Relaxed structures from a DFT study of Co at the (10-12)[1-210] symmetric tilt grain boundary in hcp Ru

They can include metastable forms and reference structures, such as a clean host or a free molecule. Learned potentials proposed many of the starting structures, and made any amorphous part.

A slab (1 Co and 127 Ru atoms, net moment 1.7 μB), relaxed in r2SCAN with the first 24 atoms held:
128
Lattice="5.4082 6.3328 0 -5.4082 6.3328 0 0 0 37.48" pbc="T T F"
Ru -1.355 2.979 18.369
Ru 1.349 2.979 18.369
Ru -1.355 9.312 18.369
Ru 1.349 9.312 18.369
Ru -4.059 5.704 19.002
Ru -1.355 5.704 19.002
Ru 1.349 5.704 19.002
Ru 4.053 5.704 19.002
Ru -0.003 1.263 20.306
Ru -2.707 3.853 20.322
Ru -0.003 3.853 20.322
Ru 2.701 3.853 20.322
Ru -2.707 7.596 20.306
Ru -0.003 7.596 20.306
Ru 2.701 7.596 20.306
Ru -0.003 10.186 20.322
Ru -4.059 5.711 21.623
Ru -1.355 5.711 21.623
Ru 1.349 5.712 21.623
Ru 4.053 5.711 21.623
Ru -1.355 2.977 22.276
Ru 1.349 2.977 22.276
Ru -1.355 9.31 22.276
Ru 1.349 9.31 22.276
Ru -4.059 6.783 6.491
Ru -1.355 6.783 6.491
Ru 1.35 6.783 6.491
Ru 4.054 6.782 6.491
Ru -0.001 2.436 7.446
Ru -2.705 8.769 7.446
Ru -0.001 8.769 7.446
Ru 2.703 8.769 7.446
Ru -2.706 5.083 7.915
Ru -0.002 5.083 7.915
Ru 2.703 5.083 7.915
Ru -0.002 11.416 7.915
Ru -4.058 7.069 8.951
Ru -1.354 7.069 8.951
Ru 1.35 7.069 8.951
Ru 4.054 7.069 8.951
Ru -1.353 3.333 9.515
Ru 1.351 3.333 9.515
Ru -1.353 9.665 9.515
Ru 1.351 9.665 9.515
Ru -2.706 5.327 10.546
Ru -0.002 5.327 10.546
Ru 2.703 5.327 10.546
Ru -0.002 11.66 10.546
Ru -0.002 1.596 11.075
Ru -2.706 7.929 11.075
Ru -0.002 7.929 11.075
Ru 2.702 7.929 11.075
Ru -1.354 3.613 12.141
Ru 1.35 3.613 12.141
Ru -1.354 9.946 12.141
Ru 1.35 9.946 12.141
Ru -4.058 6.195 12.645
Ru -1.354 6.195 12.646
Ru 1.35 6.195 12.645
Ru 4.054 6.195 12.645
Ru -0.002 1.872 13.7
Ru -2.706 8.205 13.7
Ru -0.002 8.204 13.7
Ru 2.702 8.204 13.7
Ru -2.706 4.467 14.235
Ru -0.002 4.467 14.235
Ru 2.702 4.467 14.235
Ru -0.002 10.799 14.235
Ru -4.059 6.482 15.286
Ru -1.355 6.482 15.286
Ru 1.349 6.482 15.286
Ru 4.053 6.482 15.286
Ru -1.355 2.739 15.786
Ru 1.349 2.739 15.787
Ru -1.355 9.072 15.787
Ru 1.349 9.071 15.787
Ru -2.706 4.729 16.863
Ru -0.002 4.729 16.863
Ru 2.702 4.73 16.862
Ru -0.002 11.062 16.862
Ru -0.003 0.981 17.398
Ru -2.707 7.313 17.398
Ru -0.003 7.313 17.398
Ru 2.701 7.313 17.398
Ru -0.004 0.981 23.23
Ru -2.707 7.313 23.234
Ru -0.003 7.313 23.233
Ru 2.702 7.314 23.23
Ru -2.706 4.733 23.764
Ru -0.002 4.733 23.764
Ru 2.702 4.732 23.764
Ru -0.002 11.065 23.765
Ru -1.354 2.743 24.861
Ru 1.349 2.744 24.859
Ru -1.354 9.076 24.861
Ru 1.35 9.077 24.86
Ru -4.06 6.487 25.335
Ru -1.354 6.489 25.329
Ru 1.351 6.487 25.334
Ru 4.054 6.496 25.336
Ru -2.709 4.47 26.392
Ru 0 4.47 26.392
Ru 2.701 4.472 26.393
Ru -0.002 10.804 26.393
Ru -0.003 1.859 26.944
Ru -2.705 8.196 26.948
Ru -0.002 8.195 26.949
Ru 2.704 8.192 26.944
Ru -4.051 6.213 27.978
Ru -1.354 6.207 27.965
Ru 1.345 6.212 27.977
Ru 4.055 6.201 27.984
Ru -1.355 3.605 28.522
Ru 1.354 3.616 28.512
Ru 1.346 9.949 28.513
Ru -1.354 9.97 28.502
Ru -0.003 1.627 29.578
Ru -2.706 7.942 29.565
Ru -0.003 7.942 29.566
Ru 2.702 7.959 29.578
Ru -2.693 5.312 30.032
Ru -0.012 5.313 30.031
Ru 2.698 5.333 30.031
Ru 0.004 11.665 30.032
Co -1.354 9.674 30.924
Ru -1.354 3.329 30.981
Ru 1.36 3.336 30.969
Ru 1.34 9.669 30.969

A slab (1 Co and 128 Ru atoms, net moment 2.4 μB), relaxed in r2SCAN with the first 24 atoms held:
129
Lattice="5.4082 6.3328 0 -5.4082 6.3328 0 0 0 37.48" pbc="T T F"
Ru -1.355 2.979 18.369
Ru 1.349 2.979 18.369
Ru -1.355 9.312 18.369
Ru 1.349 9.312 18.369
Ru -4.059 5.704 19.002
Ru -1.355 5.704 19.002
Ru 1.349 5.704 19.002
Ru 4.053 5.704 19.002
Ru -0.003 1.263 20.306
Ru -2.707 3.853 20.322
Ru -0.003 3.853 20.322
Ru 2.701 3.853 20.322
Ru -2.707 7.596 20.306
Ru -0.003 7.596 20.306
Ru 2.701 7.596 20.306
Ru -0.003 10.186 20.322
Ru -4.059 5.711 21.623
Ru -1.355 5.711 21.623
Ru 1.349 5.712 21.623
Ru 4.053 5.711 21.623
Ru -1.355 2.977 22.276
Ru 1.349 2.977 22.276
Ru -1.355 9.31 22.276
Ru 1.349 9.31 22.276
Co 1.352 4.129 6.073
Ru -4.057 6.782 6.478
Ru -1.355 6.791 6.481
Ru 1.352 6.786 6.477
Ru 4.058 6.79 6.481
Ru -0.007 2.443 7.423
Ru -2.696 8.777 7.424
Ru 0.001 8.777 7.444
Ru 2.704 8.778 7.444
Ru -2.708 5.089 7.911
Ru -0.032 5.086 7.91
Ru 2.736 5.086 7.91
Ru 0.003 11.421 7.911
Ru -4.057 7.073 8.942
Ru 1.351 7.081 8.944
Ru -1.349 7.062 8.959
Ru 4.052 7.062 8.959
Ru -1.352 3.332 9.517
Ru 1.352 3.334 9.521
Ru -1.353 9.665 9.516
Ru 1.352 9.668 9.514
Ru -2.707 5.333 10.546
Ru 0.001 11.666 10.546
Ru -0.002 5.329 10.556
Ru 2.705 5.328 10.556
Ru 0.001 1.596 11.067
Ru -2.706 7.929 11.068
Ru 0.002 7.928 11.074
Ru 2.701 7.928 11.074
Ru -1.354 3.613 12.139
Ru 1.351 3.615 12.139
Ru -1.353 9.946 12.139
Ru 1.351 9.948 12.142
Ru -4.057 6.196 12.647
Ru -1.354 6.197 12.646
Ru 4.055 6.197 12.646
Ru 1.351 6.199 12.652
Ru -0.002 1.873 13.699
Ru -2.705 8.206 13.699
Ru -0.002 8.207 13.701
Ru 2.702 8.206 13.7
Ru -2.706 4.468 14.235
Ru -0.002 4.468 14.235
Ru 2.702 4.468 14.235
Ru -0.002 10.801 14.234
Ru -4.059 6.484 15.287
Ru -1.355 6.483 15.286
Ru 1.35 6.482 15.288
Ru 4.054 6.483 15.286
Ru -1.354 2.739 15.786
Ru 1.35 2.739 15.786
Ru -1.355 9.072 15.787
Ru 1.35 9.072 15.787
Ru -2.706 4.73 16.863
Ru -0.002 4.73 16.862
Ru 2.703 4.73 16.862
Ru -0.002 11.063 16.862
Ru -0.003 0.981 17.398
Ru -2.707 7.314 17.398
Ru -0.003 7.314 17.398
Ru 2.701 7.314 17.398
Ru -0.003 0.98 23.232
Ru -2.707 7.313 23.232
Ru -0.003 7.313 23.232
Ru 2.701 7.313 23.232
Ru -2.706 4.73 23.767
Ru -0.002 4.73 23.767
Ru 2.702 4.73 23.767
Ru -0.002 11.063 23.767
Ru -1.354 2.743 24.86
Ru 1.35 2.743 24.86
Ru -1.354 9.075 24.86
Ru 1.35 9.075 24.86
Ru -4.058 6.49 25.331
Ru -1.354 6.49 25.331
Ru 1.35 6.49 25.331
Ru 4.054 6.49 25.331
Ru -2.706 4.472 26.396
Ru -0.002 4.472 26.396
Ru 2.702 4.472 26.396
Ru -0.002 10.805 26.396
Ru -0.002 1.861 26.943
Ru -2.706 8.194 26.943
Ru -0.002 8.194 26.943
Ru 2.702 8.194 26.943
Ru -4.057 6.204 27.969
Ru -1.353 6.204 27.969
Ru 1.351 6.204 27.969
Ru 4.055 6.204 27.969
Ru -1.355 3.608 28.525
Ru 1.349 3.608 28.525
Ru -1.355 9.941 28.525
Ru 1.349 9.941 28.525
Ru -0.002 1.622 29.576
Ru -2.706 7.955 29.576
Ru -0.002 7.955 29.576
Ru 2.702 7.955 29.576
Ru -2.705 5.313 30.031
Ru -0.001 5.313 30.031
Ru 2.703 5.313 30.031
Ru -0.001 11.646 30.031
Ru -1.354 3.325 30.986
Ru 1.35 3.325 30.986
Ru -1.354 9.658 30.986
Ru 1.35 9.658 30.986
